Relaxed point defects in MgCdSSe (P3m1)

Each is one defect in a periodic cell, named by the atoms that it adds and removes. Nearby atoms may have rearranged, and its site needn't be the most stable one. Unless it was free, the lattice is the bulk crystal's, which may come from another functional.

Li in place of one Mg atom (Cd12LiMg11S12Se12, charge +1), relaxed in r2SCAN:
48
Lattice="8.3877 0 -6.7727 -4.1939 7.264 -6.7727 4.1939 7.264 6.7727" pbc="T T T"
Cd 6.192 6.138 -10.147
Cd 1.952 6.035 -9.956
S 6.229 3.724 -9.189
S 4.119 7.247 -9.17
S -0.146 7.288 -9.162
Mg 8.305 7.31 -6.842
Mg 2.151 10.862 -6.785
Mg 6.305 3.629 -6.749
Mg 2.12 3.655 -6.732
Mg -0.062 7.249 -6.709
Mg 4.19 7.281 -6.735
Li 8.342 14.345 -6.713
Mg 6.456 11.095 -6.613
Se 8.381 2.307 -6.117
Se 4.335 9.736 -6.052
Se -2.118 6.013 -5.955
Se 4.198 2.436 -5.909
Se 2.085 6.082 -5.904
Se 6.286 6.05 -5.933
Se 0.031 9.7 -5.93
Se 8.452 9.674 -5.905
Se 6.255 13.434 -5.778
Cd 7.835 2.067 -3.644
Cd 10.092 6.331 -3.588
Cd -0.016 3.045 -3.403
Cd 4.39 9.614 -3.409
Cd 4.105 2.412 -3.282
Cd 6.232 6.019 -3.304
Cd 2.082 6.175 -3.255
Cd 0.253 9.707 -3.317
Cd 8.383 9.731 -3.279
Cd 2.152 13.098 -3.276
S 6.259 3.603 -2.467
S -0.086 7.333 -2.494
S 2.122 3.735 -2.388
S 4.213 7.268 -2.424
S 8.237 7.332 -2.365
S 2.356 10.738 -2.405
S 6.322 10.9 -2.39
S -1.334 11.57 -2.28
Mg 4.223 7.233 0.018
Mg 2.167 10.883 0.027
Mg 2.085 3.591 0.064
Mg 8.374 7.253 0.1
Se 2.038 6.072 0.685
Se 6.272 6.003 0.864
Se 4.248 9.638 0.897
S 3.925 6.154 4.509

Li in place of one Mg atom (Cd12LiMg11S12Se12, charge +3), loosely relaxed in r2SCAN:
48
Lattice="8.3877 0 -6.7727 -4.1939 7.264 -6.7727 4.1939 7.264 6.7727" pbc="T T T"
Li 3.963 7.034 -11.767
Cd 4.22 9.594 -9.657
Cd 6.3 6.038 -9.47
S 6.297 3.53 -9.258
S 4.04 7.114 -9.29
S -0.081 7.302 -9.234
S 6.333 10.858 -9.214
Mg 6.322 3.45 -6.814
Mg 4.151 7.138 -6.777
Mg 0.115 7.353 -6.82
Mg 6.249 10.903 -6.731
Se 6.344 5.934 -6.083
Se 4.159 9.594 -6.064
Se 4.181 2.372 -6.044
Se 2.051 5.968 -5.974
Se 0.071 9.732 -6.016
Se 8.387 9.727 -6.022
Se 8.632 2.268 -5.902
Se -2.121 6.348 -5.926
Se 6.172 13.271 -5.923
Cd 0.062 2.998 -3.59
Cd 2.529 13.056 -3.62
Cd 9.957 5.749 -3.508
Cd 4.225 2.391 -3.436
Cd 6.228 6.07 -3.399
Cd 4.163 9.599 -3.405
Cd -0.001 9.691 -3.409
Cd 8.354 9.674 -3.415
Cd 2.127 6.071 -3.342
Cd 6.008 13.121 -3.322
S 6.299 3.63 -2.597
S 2.171 3.636 -2.524
S 4.181 7.244 -2.488
S 0.034 7.295 -2.512
S 8.316 7.281 -2.528
S 6.25 10.77 -2.518
S 2.085 10.885 -2.545
S 0.838 0.496 -0.43
Mg 6.318 3.648 -0.139
Mg 2.237 3.662 -0.111
Mg 8.381 7.228 -0.08
Mg 0.012 7.314 -0.062
Mg 6.288 10.846 -0.1
Mg 1.967 11.039 -0.139
Mg 4.128 7.333 -0.05
Se 6.222 6.081 0.674
Se 4.076 9.796 0.685
Se 2.076 6.05 0.767

Li in place of one Mg atom (Cd12LiMg11S12Se12, charge +2, atomic moments summing to 0.6 μB), relaxed in r2SCAN:
48
Lattice="8.3877 0 -6.7727 -4.1939 7.264 -6.7727 4.1939 7.264 6.7727" pbc="T T T"
Li 4.077 7.227 -12.136
Cd 6.287 6.14 -9.694
S 4.078 7.251 -9.397
S 6.232 3.637 -9.281
S 0.122 7.322 -9.294
S 6.283 10.828 -9.227
S -2.708 7.328 -7.338
Mg 4.098 7.231 -6.892
Mg -0.046 7.38 -6.86
Mg 6.253 3.558 -6.816
Mg 8.337 7.234 -6.809
Mg 6.224 10.882 -6.771
Se 6.218 6.01 -6.055
Se 6.275 13.29 -6.063
Se 4.137 2.408 -6.027
Se 8.394 2.418 -5.968
Se 2.014 6.057 -6.01
Se 4.143 9.626 -6.009
Se 8.302 9.629 -5.977
Se 0.02 9.745 -5.979
Se -1.967 5.862 -5.833
Cd 0.025 3.015 -3.499
Cd 9.937 5.754 -3.458
Cd 6.193 13.148 -3.465
Cd 4.226 2.457 -3.412
Cd 2.135 6.092 -3.377
Cd 6.186 6.085 -3.391
Cd 4.177 9.61 -3.37
Cd -0.015 9.697 -3.375
Cd 8.33 9.663 -3.36
Cd 2.491 13.137 -3.354
Cd 8.338 2.467 -3.29
S 2.159 3.664 -2.48
S 6.271 3.687 -2.504
S 0.051 7.297 -2.478
S 8.28 7.275 -2.463
S 6.242 10.831 -2.502
S 2.086 10.852 -2.489
S 4.163 7.258 -2.421
Mg 6.3 3.66 -0.052
Mg 1.991 10.72 -0.091
Mg 6.256 10.91 -0.074
Mg 2.101 3.605 -0.033
Mg 4.169 7.228 0.02
Mg 8.372 7.232 -0.003
Se 2.05 6.037 0.807
Se 4.156 9.674 0.781
Se 6.258 6.061 0.869

Li in place of one Mg atom (Cd24LiMg23S24Se24, charge -1), relaxed in r2SCAN:
96
Lattice="-12.5816 -7.264 0 0 -14.528 0 -8.3877 0 13.5453" pbc="T T T"
Mg -10.522 -18.184 0.022
Mg -4.156 -14.552 0.024
Mg -12.58 -14.53 0.014
Mg -8.387 -14.529 0.009
Mg -10.486 -10.853 0.024
Mg -6.291 -10.899 0.014
Mg -2.061 -10.919 0.021
Mg -8.424 -7.285 0.023
Mg -4.194 -7.267 0.008
Mg -6.292 -3.633 0.015
Mg -2.097 -3.596 0.025
Se -12.582 -19.399 0.81
Se -10.479 -15.741 0.838
Se -6.292 -15.736 0.839
Se -12.58 -12.111 0.835
Se -8.39 -12.111 0.838
Se -4.194 -12.108 0.831
Se -10.506 -8.461 0.813
Se -6.288 -8.474 0.836
Se -2.099 -8.476 0.836
Se -8.386 -4.842 0.834
Se -4.193 -4.849 0.838
Se -2.073 -1.203 0.812
Cd -12.581 -19.378 3.417
Cd -14.667 -8.464 3.42
Cd -10.496 -8.463 3.421
Cd -14.676 -15.743 3.492
Cd -10.484 -15.743 3.497
Cd -6.285 -15.73 3.497
Cd -12.583 -12.093 3.489
Cd -8.396 -12.099 3.497
Cd -4.184 -12.108 3.485
Cd -6.299 -8.469 3.493
Cd -8.397 -4.844 3.488
Cd -4.188 -4.833 3.494
S -14.673 -18.161 4.332
S -10.492 -18.163 4.332
S -12.582 -14.522 4.331
S -8.389 -14.524 4.337
S -4.186 -14.527 4.331
S -14.679 -10.886 4.334
S -10.488 -10.884 4.332
S -6.288 -10.894 4.328
S -12.583 -7.26 4.33
S -8.394 -7.264 4.334
S -4.194 -7.261 4.331
S -6.294 -3.631 4.331
Mg -14.675 -18.161 6.771
Mg -10.484 -18.155 6.773
Mg -16.772 -14.525 6.776
Mg -12.573 -14.527 6.778
Mg -8.386 -14.526 6.789
Mg -14.674 -10.891 6.774
Mg -10.481 -10.892 6.772
Mg -6.291 -10.897 6.775
Mg -16.773 -7.264 6.772
Mg -12.58 -7.26 6.758
Mg -8.388 -7.261 6.773
Mg -6.291 -3.625 6.777
Se -16.772 -19.369 7.615
Se -14.675 -15.738 7.61
Se -10.485 -15.74 7.614
Se -16.772 -12.104 7.611
Se -12.578 -12.104 7.615
Se -8.386 -12.097 7.61
Se -14.673 -8.471 7.613
Se -10.484 -8.469 7.612
Se -6.288 -8.471 7.61
Se -12.579 -4.842 7.613
Se -8.386 -4.84 7.616
Se -6.282 -1.209 7.612
Cd -16.787 -19.374 10.283
Cd -18.874 -15.743 10.277
Cd -14.669 -15.736 10.277
Cd -10.438 -15.715 10.296
Cd -16.782 -12.096 10.278
Cd -12.57 -12.113 10.283
Cd -8.391 -12.149 10.29
Cd -14.684 -8.472 10.274
Cd -10.484 -8.477 10.273
Cd -18.913 -8.443 10.293
Cd -12.578 -4.835 10.274
Cd -8.387 -4.826 10.284
S -18.878 -18.156 11.108
S -14.683 -18.159 11.11
S -16.775 -14.525 11.104
S -12.579 -14.532 11.109
S -8.387 -14.522 11.119
S -18.87 -10.888 11.109
S -14.676 -10.896 11.108
S -10.482 -10.89 11.107
S -16.774 -7.266 11.109
S -12.582 -7.261 11.106
S -8.388 -7.259 11.108
S -10.49 -3.629 11.11
Li -8.389 -0.005 13.536

One S vacancy (Cd12Mg12S11Se12, charge +2), relaxed in r2SCAN:
47
Lattice="8.3877 0 -6.7727 -4.1939 7.264 -6.7727 4.1939 7.264 6.7727" pbc="T T T"
Mg 4.187 7.254 -13.485
S 6.312 3.572 -9.218
S -0.059 7.294 -9.221
S 6.349 10.949 -9.221
Mg 6.267 3.627 -6.779
Mg 0.005 7.273 -6.782
Mg 6.295 10.871 -6.783
Mg 2.094 3.62 -6.705
Mg 8.381 7.267 -6.705
Mg 2.085 10.891 -6.709
Se 4.199 2.411 -5.955
Se 8.38 2.42 -5.951
Se -2.092 6.044 -5.951
Se -0.015 9.672 -5.96
Se 8.382 9.694 -5.953
Se 6.273 13.304 -5.959
Se 2.042 6.032 -5.886
Se 6.313 6.018 -5.897
Se 4.2 9.725 -5.895
Mg 4.182 7.259 -5.429
Cd 8.402 3.016 -3.457
Cd -1.584 5.763 -3.455
Cd 5.773 13.028 -3.463
Cd 4.191 2.435 -3.338
Cd 0.015 9.705 -3.345
Cd 8.396 9.69 -3.337
Cd 1.987 5.971 -3.21
Cd 6.419 6.019 -3.222
Cd 4.176 9.822 -3.219
S 4.192 7.269 -2.69
S 2.08 3.575 -2.458
S 8.449 7.289 -2.46
S 2.06 10.949 -2.459
S 6.258 3.615 -2.39
S -0.005 7.327 -2.384
S 6.338 10.883 -2.385
Mg 4.184 7.256 -0.145
Mg 2.101 3.623 -0.023
Mg 8.372 7.271 -0.025
Mg 2.085 10.88 -0.023
Se 2.12 6.049 0.784
Se 6.263 6.076 0.783
Se 4.173 9.647 0.783
Cd 2.163 6.116 3.437
Cd 6.217 6.093 3.436
Cd 4.209 9.602 3.436
S 4.197 7.266 4.397

One S vacancy (Cd12Mg12S11Se12, charge -2), relaxed in r2SCAN:
47
Lattice="8.3877 0 -6.7727 -4.1939 7.264 -6.7727 4.1939 7.264 6.7727" pbc="T T T"
Cd 5.769 5.89 -9.995
Cd 2.994 6.325 -9.912
Cd 3.921 9.233 -9.535
S 0.245 7.212 -9.279
S 6.373 3.449 -9.153
S 6.192 10.836 -9.184
Mg 4.117 7.452 -7.093
Mg 2.128 3.664 -6.827
Mg 0.042 7.263 -6.847
Mg 6.339 3.586 -6.712
Mg 6.317 10.968 -6.743
Se 6.171 6.12 -6.077
Se -2.042 6.059 -5.978
Se 2.169 6.102 -5.984
Se 4.179 2.425 -5.906
Se -0.004 9.688 -5.937
Se 8.396 9.663 -5.923
Se 4.186 9.764 -5.908
Se 6.35 13.375 -5.843
Se 8.386 2.39 -5.716
Cd 6.189 6.16 -3.388
Cd 0.053 2.338 -3.288
Cd 10.48 5.971 -3.255
Cd 1.998 6.085 -3.296
Cd 4.204 2.387 -3.213
Cd -0.103 9.63 -3.247
Cd 8.393 9.671 -3.218
Cd 4.231 9.789 -3.246
Cd 2.264 13.329 -3.211
S 6.178 3.804 -2.458
S -0.203 7.165 -2.527
S 4.1 7.342 -2.458
S 2.037 10.873 -2.458
S 6.338 10.99 -2.477
S 2.081 3.642 -2.421
S 8.363 7.217 -2.448
Mg -0.049 7.257 -0.09
Mg 0.037 0.035 -0.003
Mg 2.027 3.591 0.049
Mg 6.263 3.689 -0.029
Mg 4.183 7.271 -0.014
Mg 8.429 7.258 0.023
Mg 2.089 10.915 -0.016
Se 2.06 6.059 0.824
Se 4.214 9.705 0.813
Se 6.29 6.094 0.87
S 4.252 7.177 4.308

One S vacancy (Cd12Mg12S11Se12, charge -1, atomic moments summing to 0.5 μB), relaxed in r2SCAN:
47
Lattice="8.3877 0 -6.7727 -4.1939 7.264 -6.7727 4.1939 7.264 6.7727" pbc="T T T"
Cd 5.845 6.051 -9.961
Cd 2.838 6.374 -9.89
Cd 4.033 9.268 -9.778
S 6.317 3.571 -9.181
S 0.215 7.215 -9.248
S 6.191 10.806 -9.201
Mg 4.152 7.34 -6.936
Mg 0.006 7.266 -6.811
Mg 6.305 3.59 -6.731
Mg 6.314 10.945 -6.75
Se 2.131 6.081 -5.967
Se 6.215 6.083 -6.013
Se 4.189 9.711 -5.954
Se 4.169 2.419 -5.911
Se -2.091 6.07 -5.92
Se -0.007 9.689 -5.93
Se 8.392 9.665 -5.924
Se 8.377 2.381 -5.793
Se 6.346 13.35 -5.829
Cd 0.003 2.385 -3.286
Cd 10.468 5.968 -3.267
Cd 2.015 6.08 -3.278
Cd 6.23 6.093 -3.316
Cd -0.056 9.66 -3.25
Cd 4.25 9.776 -3.271
Cd 4.186 2.387 -3.223
Cd 8.386 9.673 -3.23
Cd 2.238 13.336 -3.238
S 6.251 3.69 -2.463
S -0.182 7.2 -2.506
S 4.135 7.326 -2.462
S 2.076 10.886 -2.451
S 6.349 11.04 -2.494
S 2.074 3.639 -2.427
S 8.377 7.228 -2.433
Mg -0.037 7.26 -0.062
Mg 6.307 10.915 -0.06
Mg 2.046 3.603 0.038
Mg 6.267 3.663 -0.025
Mg 4.183 7.272 -0.008
Mg 8.429 7.25 0.038
Mg 2.086 10.919 0.002
Se 2.066 6.055 0.825
Se 4.204 9.705 0.816
Se 6.292 6.073 0.853
S 4.228 7.2 4.288
Mg 4.201 7.274 6.74

One Se vacancy (Cd12Mg12S12Se11, charge -1, atomic moments summing to 0.3 μB), loosely relaxed in r2SCAN:
47
Lattice="8.3877 0 -6.7727 -4.1939 7.264 -6.7727 4.1939 7.264 6.7727" pbc="T T T"
Cd 2.169 6.113 -10.073
Cd 6.259 6.045 -9.922
S 4.205 7.455 -9.353
S 6.156 10.81 -9.29
S 0.011 7.243 -9.19
S 6.35 3.607 -8.996
Mg 4.189 7.337 -6.903
Mg 6.296 10.943 -6.844
Mg 2.115 3.62 -6.747
Mg -0.011 7.239 -6.732
Mg 8.408 7.243 -6.726
Mg 6.444 3.574 -6.472
Se 6.431 13.415 -5.987
Se 4.208 2.407 -5.874
Se 2.14 6.061 -5.946
Se 6.25 6.094 -5.941
Se -0.007 9.665 -5.909
Se 4.207 9.726 -5.922
Se 8.379 9.687 -5.89
Se -2.065 5.996 -5.839
Cd 8.213 2.658 -4.203
Cd 6.27 6.029 -3.263
Cd 10.483 5.967 -3.273
Cd 2.103 6.051 -3.268
Cd 4.208 9.703 -3.274
Cd 2.093 13.329 -3.262
Cd 0.001 2.399 -3.242
Cd 4.18 2.442 -3.187
Cd -0.05 9.718 -3.246
Cd 8.446 9.706 -3.2
S 2.06 3.644 -2.397
S 6.271 3.642 -2.416
S 0.021 7.278 -2.405
S 4.188 7.286 -2.412
S 8.391 7.255 -2.438
S 2.096 10.896 -2.418
S 6.315 10.932 -2.428
Mg 0.216 0.26 0.023
Mg 6.273 3.627 -0.005
Mg 4.138 7.171 0.035
Mg 8.431 7.256 0.016
Mg 2.099 10.875 0.03
Mg 1.857 3.272 0.069
Se 2.044 5.849 0.816
Se 6.307 6.053 0.85
Se 4.196 9.624 0.858
S 4.168 7.229 4.33

One Mg vacancy (Cd12Mg11S12Se12, charge -2), relaxed in r2SCAN:
47
Lattice="8.3877 0 -6.7727 -4.1939 7.264 -6.7727 4.1939 7.264 6.7727" pbc="T T T"
Cd 2.111 6.078 -10.174
Cd 6.28 6.052 -10.173
Cd 4.216 9.676 -10.176
S 6.308 3.657 -9.201
S 0.02 7.249 -9.202
S 4.202 7.268 -9.202
S 6.276 10.896 -9.201
Mg 2.096 3.628 -6.757
Mg 4.191 7.253 -6.784
Mg 8.381 7.254 -6.755
Mg 2.099 10.884 -6.759
Mg 6.368 3.575 -6.736
Mg -0.082 7.214 -6.738
Mg 6.289 10.973 -6.735
Se 8.384 2.31 -5.975
Se -2.184 6.1 -5.975
Se 6.369 13.351 -5.976
Se 4.191 2.414 -5.921
Se 6.279 6.035 -5.917
Se 2.09 6.057 -5.918
Se 0 9.678 -5.922
Se 4.202 9.67 -5.916
Se 8.385 9.675 -5.919
Cd 4.196 2.405 -3.255
Cd 6.31 6.045 -3.256
Cd 2.084 6.052 -3.256
Cd -0.007 9.706 -3.256
Cd 4.204 9.711 -3.255
Cd 8.417 9.696 -3.252
Cd -0.008 2.338 -3.244
Cd 10.575 6.089 -3.236
Cd 2.035 13.382 -3.242
S 2.097 3.634 -2.436
S 6.308 3.619 -2.433
S -0.012 7.269 -2.43
S 4.199 7.269 -2.432
S 8.398 7.262 -2.436
S 2.105 10.91 -2.437
S 6.307 10.916 -2.432
Mg 2.015 3.573 0.038
Mg 8.465 7.212 0.038
Mg 4.188 7.255 0.027
Mg 2.089 10.984 0.038
Se 2.088 6.03 0.841
Se 6.3 6.047 0.836
Se 4.181 9.689 0.835
S 4.201 7.271 4.384

One Mg vacancy (Cd12Mg11S12Se12, charge -1, atomic moments summing to 0.6 μB), relaxed in r2SCAN:
47
Lattice="8.3877 0 -6.7727 -4.1939 7.264 -6.7727 4.1939 7.264 6.7727" pbc="T T T"
Cd 2.129 6.084 -10.07
Cd 6.266 6.05 -10.126
Cd 4.197 9.679 -10.145
S 6.312 3.648 -9.211
S 0.003 7.25 -9.223
S 4.208 7.281 -9.176
S 6.276 10.902 -9.223
Mg 2.084 3.643 -6.759
Mg 6.338 3.602 -6.752
Mg -0.101 7.248 -6.769
Mg 8.385 7.235 -6.759
Mg 2.102 10.888 -6.764
Mg 6.342 10.932 -6.774
Mg 4.187 7.273 -6.748
Se 8.347 2.3 -5.967
Se -2.209 6.058 -5.96
Se 4.186 2.443 -5.92
Se 6.277 6.041 -5.912
Se 2.052 6.078 -5.924
Se -0.003 9.68 -5.923
Se 4.223 9.711 -5.917
Se 8.396 9.655 -5.92
Se 6.382 13.351 -5.918
Cd -0.003 2.332 -3.252
Cd 4.192 2.417 -3.257
Cd 6.312 6.047 -3.254
Cd 2.085 6.05 -3.259
Cd -0.004 9.694 -3.257
Cd 4.201 9.704 -3.254
Cd 8.419 9.694 -3.255
S 2.088 3.63 -2.444
S 6.302 3.621 -2.433
S -0.02 7.259 -2.438
S 4.199 7.266 -2.441
S 8.417 7.26 -2.447
S 2.1 10.908 -2.448
S 6.309 10.913 -2.436
Mg 2.026 3.55 0.015
Mg 4.205 7.248 0.016
Mg 8.468 7.288 0.005
Mg 2.085 10.928 0.014
Se 2.101 6.005 0.837
Se 6.344 6.055 0.826
Se 4.182 9.681 0.836
Cd 2.198 6.093 3.52
Cd 6.22 6.104 3.509
S 4.213 7.266 4.417

One interstitial S atom (Cd12Mg12S13Se12, charge -2), loosely relaxed in r2SCAN:
49
Lattice="8.3877 0 -6.7727 -4.1939 7.264 -6.7727 4.1939 7.264 6.7727" pbc="T T T"
Cd 2.423 5.938 -10.167
Cd 4.068 9.622 -9.952
S 0.393 7.091 -9.391
S 6.385 3.559 -9.099
S 4.351 7.228 -9.122
S 6.184 10.8 -9.128
Mg -0.194 7.401 -6.962
Mg 6.245 3.618 -6.655
Mg 2.076 3.688 -6.674
Mg 8.366 7.22 -6.715
Mg 4.154 7.3 -6.707
Mg 6.333 10.902 -6.709
Mg 2.112 10.954 -6.647
Se 1.982 6.182 -6.02
Se 6.451 13.339 -6.02
Se 4.145 2.418 -5.844
Se 8.287 2.434 -5.781
Se -2.073 5.954 -5.773
Se 6.23 6.061 -5.84
Se 8.404 9.632 -5.837
Se 4.225 9.727 -5.831
Se 0.066 9.764 -5.787
Cd 10.185 5.845 -3.416
Cd 2.071 6.38 -3.393
Cd -1.959 5.98 -3.176
Cd 6.157 6.027 -3.172
Cd 8.489 9.608 -3.164
Cd 0.01 9.843 -3.182
Cd 4.22 9.831 -3.162
Cd 0.178 2.297 -3.106
Cd 4.037 2.33 -3.122
S 2.111 4.038 -2.625
S 8.276 7.196 -2.363
S -0.014 7.414 -2.361
S 4.178 7.406 -2.353
S 6.411 10.862 -2.364
S 6.194 3.616 -2.321
S 2.123 11.03 -2.322
S 2.073 1.181 -1.366
Mg 0.193 0.082 -0.198
Mg 2.07 3.387 -0.198
Mg 4.146 7.219 0.109
Mg 8.441 7.247 0.098
Mg 2.129 10.862 0.125
Se 2.025 5.883 0.733
Se 4.217 9.644 0.943
Se 6.31 6.105 0.958
Cd 6.294 6.289 3.682
S 3.798 7.04 4.141

One interstitial S atom (Cd12Mg12S13Se12, charge -1, atomic moments summing to 0.7 μB), loosely relaxed in r2SCAN:
49
Lattice="8.3877 0 -6.7727 -4.1939 7.264 -6.7727 4.1939 7.264 6.7727" pbc="T T T"
Cd 6.365 6.04 -10.019
Cd 4.072 9.615 -9.92
S 0.333 7.076 -9.348
S 6.348 3.612 -9.155
S 4.284 7.207 -9.127
S 6.203 10.787 -9.135
Mg -0.084 7.455 -6.912
Mg 2.08 3.659 -6.709
Mg 6.235 3.662 -6.701
Mg 8.365 7.234 -6.707
Mg 4.151 7.283 -6.698
Mg 6.326 10.902 -6.712
Mg 2.131 10.966 -6.633
Se 2.002 6.121 -5.957
Se 6.428 13.345 -6.016
Se 4.159 2.425 -5.872
Se -2.084 6.082 -5.887
Se 8.42 9.662 -5.87
Se 8.251 2.479 -5.756
Se 6.237 6.076 -5.846
Se 4.226 9.711 -5.844
Se 0.103 9.775 -5.735
Cd 10.243 5.851 -3.366
Cd 6.551 13.164 -3.395
Cd 2.066 6.262 -3.332
Cd 0.051 2.305 -3.193
Cd 4.162 2.304 -3.192
Cd 6.196 6.02 -3.188
Cd 8.47 9.608 -3.208
Cd 4.205 9.758 -3.184
Cd 0.03 9.786 -3.127
Cd 2.113 13.494 -3.142
S 2.103 3.831 -2.513
S 8.309 7.202 -2.383
S -0.013 7.335 -2.366
S 4.164 7.326 -2.362
S 6.384 10.824 -2.386
S 6.208 3.621 -2.306
S 2.137 11.004 -2.344
S 2.098 1.319 -1.345
Mg 0.106 0.17 -0.173
Mg 2.08 3.44 0.015
Mg 4.155 7.231 0.101
Mg 8.441 7.256 0.072
Mg 2.121 10.925 0.09
Se 2.04 5.935 0.778
Se 6.317 6.123 0.937
Se 4.195 9.672 0.902
S 3.883 7.066 4.164

One interstitial Se atom (Cd12Mg12S12Se13, charge -2), loosely relaxed in r2SCAN:
49
Lattice="8.3877 0 -6.7727 -4.1939 7.264 -6.7727 4.1939 7.264 6.7727" pbc="T T T"
Mg 4.143 7.232 -13.458
Cd 6.291 6.247 -9.925
Cd 4.352 9.582 -9.925
S 3.76 7.007 -9.439
S 6.301 11.377 -9.426
S -0.135 7.19 -9.153
S 6.318 3.752 -9.129
Se 6.273 8.461 -8.247
Mg 4.318 7.297 -6.999
Mg 6.26 10.743 -6.991
Mg 2.126 3.618 -6.748
Mg 6.322 3.601 -6.682
Mg 0.038 7.235 -6.696
Mg 2.057 10.867 -6.683
Se 2.23 6.046 -6.04
Se 6.208 13.184 -6.049
Se 4.207 2.373 -5.87
Se 8.413 2.391 -5.859
Se -2.093 6.089 -5.855
Se -0.041 9.668 -5.865
Se 6.319 5.964 -5.823
Se 4.104 9.683 -5.823
Se 8.436 9.755 -5.821
Cd 2.459 5.908 -3.411
Cd 10.464 6.44 -3.41
Cd 5.952 13.087 -3.423
Cd 4.303 2.323 -3.201
Cd 0.043 2.58 -3.197
Cd 6.443 5.971 -3.226
Cd -0.154 9.603 -3.155
Cd 4.046 9.604 -3.224
Cd 8.389 9.856 -3.219
Cd 1.946 13.286 -3.2
S 0.432 7.05 -2.652
S 2.237 3.576 -2.38
S 6.379 3.556 -2.357
S 4.375 7.22 -2.384
S 8.357 7.432 -2.394
S 6.162 10.776 -2.389
S 1.996 10.874 -2.352
Mg -0.118 7.358 -0.213
Mg 8.354 7.229 0.02
Mg 4.175 7.291 0.026
Mg 2.092 3.678 0.078
Mg 2.098 10.936 0.094
Se 2.017 6.17 0.734
Se 6.239 6.047 0.905
Se 4.215 9.715 0.91
S 4.192 7.431 4.403

One interstitial Se atom (Cd12Mg12S12Se13, charge -1, atomic moments summing to 0.7 μB), loosely relaxed in r2SCAN:
49
Lattice="8.3877 0 -6.7727 -4.1939 7.264 -6.7727 4.1939 7.264 6.7727" pbc="T T T"
Mg 4.154 7.244 -13.461
Cd 6.303 6.195 -9.97
Cd 4.229 9.58 -9.994
S 3.837 7.021 -9.407
S 6.289 11.231 -9.309
S 6.322 3.724 -9.151
S -0.106 7.192 -9.16
Se 6.305 8.606 -8.331
Mg 4.267 7.372 -6.976
Mg 6.274 10.81 -6.811
Mg 2.119 3.623 -6.746
Mg 6.312 3.654 -6.712
Mg 0.043 7.241 -6.708
Mg 2.058 10.907 -6.723
Se 2.219 6.055 -6.024
Se 6.221 13.25 -5.991
Se 4.218 2.405 -5.891
Se 8.394 2.416 -5.886
Se -2.086 6.1 -5.873
Se 6.312 6.073 -5.925
Se -0.023 9.675 -5.884
Se 4.097 9.717 -5.825
Se 8.455 9.763 -5.801
Cd 2.392 5.847 -3.403
Cd 10.447 6.359 -3.36
Cd 5.999 13.089 -3.367
Cd 6.377 6.024 -3.29
Cd 4.284 2.319 -3.233
Cd 0.022 2.508 -3.211
Cd -0.02 9.574 -3.219
Cd 4.065 9.587 -3.215
Cd 8.4 9.809 -3.19
Cd 1.982 13.281 -3.215
S 0.372 7.015 -2.602
S 2.207 3.525 -2.386
S 6.34 3.605 -2.403
S 4.301 7.194 -2.391
S 8.348 7.373 -2.398
S 6.178 10.759 -2.393
S 2.026 10.874 -2.349
Mg -0.039 7.401 -0.168
Mg 4.172 7.277 0.036
Mg 8.351 7.252 0.03
Mg 2.094 3.655 0.062
Mg 2.118 10.942 0.097
Se 2.032 6.122 0.795
Se 6.247 6.061 0.901
Se 4.215 9.701 0.902
S 4.175 7.352 4.398

One interstitial Mg atom (Cd12Mg13S12Se12, charge +2), relaxed in r2SCAN:
49
Lattice="8.3877 0 -6.7727 -4.1939 7.264 -6.7727 4.1939 7.264 6.7727" pbc="T T T"
Cd 2.123 6.059 -10.113
Cd 6.295 5.691 -9.832
S 4.311 7.321 -9.343
S 6.261 10.758 -9.336
S 0.055 7.295 -9.223
S 6.297 3.366 -9.116
Mg 0.055 7.219 -6.809
Mg 4.213 7.242 -6.838
Mg 6.24 10.849 -6.834
Mg 6.288 3.541 -6.672
Mg 1.997 10.896 -6.675
Se 2.128 6.032 -5.989
Se 6.295 6.006 -5.994
Se 4.127 9.661 -5.994
Se 8.376 9.712 -5.99
Se 6.232 13.259 -5.983
Se 4.178 2.358 -5.931
Se 8.471 2.327 -5.779
Se -2.107 6.163 -5.779
Se -0.146 9.617 -5.785
Mg -2.117 8.456 -4.289
Cd 4.061 2.422 -3.31
Cd 10.454 6.015 -3.337
Cd 2.049 6.09 -3.345
Cd 6.206 6.123 -3.332
Cd 8.342 9.585 -3.328
Cd 4.277 9.707 -3.332
Cd 8.061 2.58 -3.062
Cd 0.274 9.882 -3.073
S -0.135 7.345 -2.568
S 2.017 3.68 -2.451
S 8.354 7.184 -2.478
S 4.117 7.311 -2.483
S 6.348 10.919 -2.479
S 6.042 3.737 -2.346
S 2.293 11.039 -2.344
Mg -0.04 7.292 -0.064
Mg 2.054 3.704 -0.035
Mg 8.328 7.213 -0.03
Mg 12.494 7.191 -0.03
Mg 4.154 7.292 -0.035
Mg 6.311 10.868 -0.032
Mg 2.126 10.932 0.099
Se 2.05 6.091 0.79
Se 6.218 6.051 0.841
Se 4.208 9.698 0.843
Cd 6.333 6.151 3.462
Cd 4.24 9.581 3.465
S 4.172 7.182 4.325
